Relaxed point defects in HfAs2 (Pnma)

Each is one defect in a periodic cell, named by the atoms that it adds and removes. Nearby atoms may have rearranged, and its site needn't be the most stable one. Unless it was free, the lattice is the bulk crystal's, which may come from another functional.

One interstitial S atom (As48Hf24S), relaxed in r2SCAN with the lattice free:
73
Lattice="6.802 0 8.9948 -6.8426 11.1592 0.0304 -13.7661 22.3183 18.1114" pbc="T T T"
As -2.627 4.598 0.419
Hf -1.884 4.61 3.087
As -3.965 6.479 3.134
As -3.965 10.237 3.134
As -6.064 12.126 4.114
As -0.805 6.502 4.889
As -7.645 13.931 4.941
As -2.73 8.358 5.782
Hf -4.807 10.45 5.821
As -9.635 15.706 5.915
Hf 1.86 2.81 5.96
Hf -1.558 6.486 7.575
Hf -1.558 10.23 7.575
Hf -8.389 13.916 7.623
As 0.534 4.637 7.679
As 0.538 8.358 7.672
As -6.309 12.06 7.691
As 2.523 6.47 8.638
As -4.197 10.285 8.662
As -4.267 13.932 8.662
As -2.641 8.358 9.412
As -2.64 12.09 9.446
As -9.483 15.785 9.477
As -0.607 10.23 10.364
As -7.437 13.925 10.409
As -7.45 17.645 10.394
Hf 1.46 8.358 10.453
Hf -5.328 12.089 10.518
Hf -5.345 15.778 10.495
Hf -1.918 12.068 12.104
Hf -8.761 15.807 12.135
Hf -8.752 19.517 12.119
As -4.026 13.928 12.22
As -10.854 17.641 12.259
As -10.854 21.394 12.259
As 0.735 8.358 13.085
As -6.104 15.749 13.14
As -12.919 23.237 13.21
As -0.814 10.208 13.953
As -7.657 17.667 13.983
As -14.528 25.103 13.997
Hf -4.848 17.425 14.847
As -2.927 12.089 14.876
As -9.779 19.517 14.932
Hf -5.023 13.906 15.016
Hf -11.877 21.375 15.045
S -5.263 19.517 15.961
As -6.35 15.815 16.716
Hf -8.591 17.595 16.673
Hf -8.591 21.44 16.673
Hf -15.272 25.118 16.679
As -13.191 23.238 16.765
As -6.898 19.517 17.369
As -4.237 17.59 17.688
As -11.203 21.405 17.724
As -11.15 25.102 17.717
As -9.665 19.517 18.499
As -9.55 23.277 18.5
As -7.508 21.437 19.48
As -14.32 25.109 19.465
As -14.351 28.756 19.511
Hf -5.367 19.517 19.599
Hf -12.228 23.256 19.551
Hf -12.211 26.945 19.574
Hf -15.635 30.676 21.147
Hf -8.807 23.265 21.168
As -10.909 25.106 21.275
As -6.12 19.517 22.21
As -12.96 26.957 22.235
As -7.729 21.373 22.97
As -9.81 26.945 23.932
As -9.716 23.328 23.965
Hf -11.917 28.818 24.07
